Relaxed structures: Fm-3m SrS(100) on P63mc CdS(10-10)

5 cells of SrS(100) on 3 of CdS(10-10), with [011] along [1-210]; the film is strained by −2.6% and −4.8% in the plane and +1.3% along its normal. The learned potential PET-MAD placed the film on the substrate, for up to three pairs of terminations. DFT then relaxed up to 6 Å on each side of the interface, with the rest of the substrate held and the rest of the film rigid, and the same atoms of each slab alone.

The interface (36 Cd, 66 S and 30 Sr atoms), relaxed in r2SCAN+rVV10:
132
Lattice="4.1492 0 0 0 20.2823 0 0 0 50.4" pbc="T T F"
S 2.075 4.019 6.599
S 2.075 10.78 6.599
S 2.075 17.541 6.599
Cd 2.078 6.305 7.351
Cd 2.078 13.066 7.351
Cd 2.078 19.826 7.351
Cd 0 3.365 7.839
Cd 0 10.125 7.839
Cd 0 16.886 7.839
S 0.002 0.775 7.988
S 0.002 7.536 7.988
S 0.002 14.296 7.988
S 0 4.176 10.305
S 0 10.937 10.305
S 0 17.698 10.305
Cd 0 6.713 10.407
Cd 0 13.474 10.407
Cd 0 20.235 10.407
S 2.075 0.842 11.531
Cd 2.075 3.383 11.531
S 2.075 7.603 11.531
Cd 2.075 10.144 11.531
S 2.075 14.364 11.531
Cd 2.075 16.905 11.531
Cd 2.075 0.003 13.927
S 2.075 4.223 13.927
Cd 2.075 6.763 13.927
S 2.075 10.984 13.927
Cd 2.075 13.524 13.927
S 2.075 17.744 13.927
S 0 0.842 15.125
Cd 0 3.383 15.125
S 0 7.603 15.125
Cd 0 10.144 15.125
S 0 14.364 15.125
Cd 0 16.905 15.125
Cd 0 0.003 17.52
S 0 4.223 17.52
Cd 0 6.763 17.52
S 0 10.984 17.52
Cd 0 13.524 17.52
S 0 17.744 17.52
S 2.075 0.842 18.718
Cd 2.075 3.383 18.718
S 2.075 7.603 18.718
Cd 2.075 10.144 18.718
S 2.075 14.364 18.718
Cd 2.075 16.905 18.718
Cd 2.075 0.003 21.113
S 2.075 4.223 21.113
Cd 2.075 6.763 21.113
S 2.075 10.984 21.113
Cd 2.075 13.524 21.113
S 2.075 17.744 21.113
S 4.141 0.968 22.131
Cd 4.149 16.808 22.205
S 4.136 7.61 22.297
S 4.123 14.309 22.287
Cd 0.012 3.504 22.415
Cd 0.007 10.187 22.38
Cd 4.082 20.121 24.328
S 0.188 17.641 24.585
Cd 4.039 6.687 24.672
Cd 3.78 13.771 24.746
S 0.2 11.186 24.774
S 0.279 4.099 24.955
S 2.005 0.428 25.602
S 1.963 7.612 25.727
Cd 2.33 10.079 25.772
Cd 2.437 2.847 25.855
S 1.697 14.543 25.943
Cd 2.303 17.059 25.877
Sr 0.714 20.256 28.249
S 2.786 18.084 28.293
S 2.823 10.184 28.387
Sr 0.798 12.266 28.426
S 2.804 2.136 28.49
Sr 0.754 8.043 28.47
Sr 0.724 4.154 28.721
Sr 0.77 16.016 28.706
S 2.83 6.064 28.802
S 2.903 14.115 28.983
S 0.742 20.247 31.424
Sr 2.817 1.999 31.589
S 0.752 8.115 31.603
Sr 2.828 10.132 31.575
S 0.76 12.113 31.65
Sr 2.82 18.222 31.577
S 0.745 4.013 31.684
Sr 2.823 6.092 31.689
S 0.754 16.23 31.685
Sr 2.833 14.135 31.764
S 2.826 2.003 34.68
Sr 0.751 4.031 34.68
S 2.826 6.059 34.68
Sr 0.751 8.088 34.68
S 2.826 10.116 34.68
Sr 0.751 12.144 34.68
S 2.826 14.172 34.68
Sr 0.751 16.201 34.68
S 2.826 18.229 34.68
Sr 0.751 20.257 34.68
Sr 2.826 2.003 37.731
S 0.751 4.031 37.731
Sr 2.826 6.059 37.731
S 0.751 8.088 37.731
Sr 2.826 10.116 37.731
S 0.751 12.144 37.731
Sr 2.826 14.172 37.731
S 0.751 16.201 37.731
Sr 2.826 18.229 37.731
S 0.751 20.257 37.731
S 2.83 2.008 40.767
Sr 0.754 4.035 40.785
S 2.83 6.065 40.767
Sr 0.754 8.091 40.785
S 2.83 10.121 40.767
Sr 0.754 12.148 40.785
S 2.83 14.178 40.767
Sr 0.754 16.204 40.785
S 2.83 18.234 40.767
Sr 0.754 20.261 40.785
Sr 2.831 2.007 43.768
S 0.756 4.036 43.812
Sr 2.831 6.063 43.768
S 0.756 8.092 43.812
Sr 2.831 10.12 43.768
S 0.756 12.149 43.812
Sr 2.831 14.176 43.768
S 0.756 16.205 43.812
Sr 2.831 18.233 43.768
S 0.756 20.262 43.812

The strained slab of Fm-3m SrS(100) alone (30 S and 30 Sr atoms), relaxed in r2SCAN+rVV10:
60
Lattice="4.1492 0 0 0 20.2823 0 0 0 28.8" pbc="T T F"
S 2.825 2.002 6.795
Sr 0.751 4.029 6.839
S 2.825 6.058 6.795
Sr 0.751 8.086 6.839
S 2.825 10.114 6.795
Sr 0.751 12.142 6.839
S 2.825 14.171 6.795
Sr 0.751 16.199 6.839
S 2.825 18.227 6.795
Sr 0.751 20.255 6.839
Sr 2.822 2 9.82
S 0.747 4.03 9.839
Sr 2.822 6.057 9.82
S 0.747 8.086 9.839
Sr 2.822 10.113 9.82
S 0.747 12.143 9.839
Sr 2.822 14.17 9.82
S 0.747 16.199 9.839
Sr 2.822 18.226 9.82
S 0.747 20.256 9.839
S 2.821 1.998 12.874
Sr 0.747 4.026 12.874
S 2.821 6.055 12.874
Sr 0.747 8.083 12.874
S 2.821 10.111 12.874
Sr 0.747 12.139 12.874
S 2.821 14.168 12.874
Sr 0.747 16.196 12.874
S 2.821 18.224 12.874
Sr 0.747 20.252 12.874
Sr 2.821 1.998 15.925
S 0.747 4.026 15.925
Sr 2.821 6.055 15.925
S 0.747 8.083 15.925
Sr 2.821 10.111 15.925
S 0.747 12.139 15.925
Sr 2.821 14.168 15.925
S 0.747 16.196 15.925
Sr 2.821 18.224 15.925
S 0.747 20.252 15.925
S 2.825 2.004 18.96
Sr 0.75 4.03 18.979
S 2.825 6.06 18.96
Sr 0.75 8.086 18.979
S 2.825 10.117 18.96
Sr 0.75 12.143 18.979
S 2.825 14.173 18.96
Sr 0.75 16.199 18.979
S 2.825 18.23 18.96
Sr 0.75 20.256 18.979
Sr 2.826 2.002 21.962
S 0.752 4.031 22.005
Sr 2.826 6.059 21.962
S 0.752 8.088 22.005
Sr 2.826 10.115 21.962
S 0.752 12.144 22.005
Sr 2.826 14.172 21.962
S 0.752 16.201 22.005
Sr 2.826 18.228 21.962
S 0.752 20.257 22.005
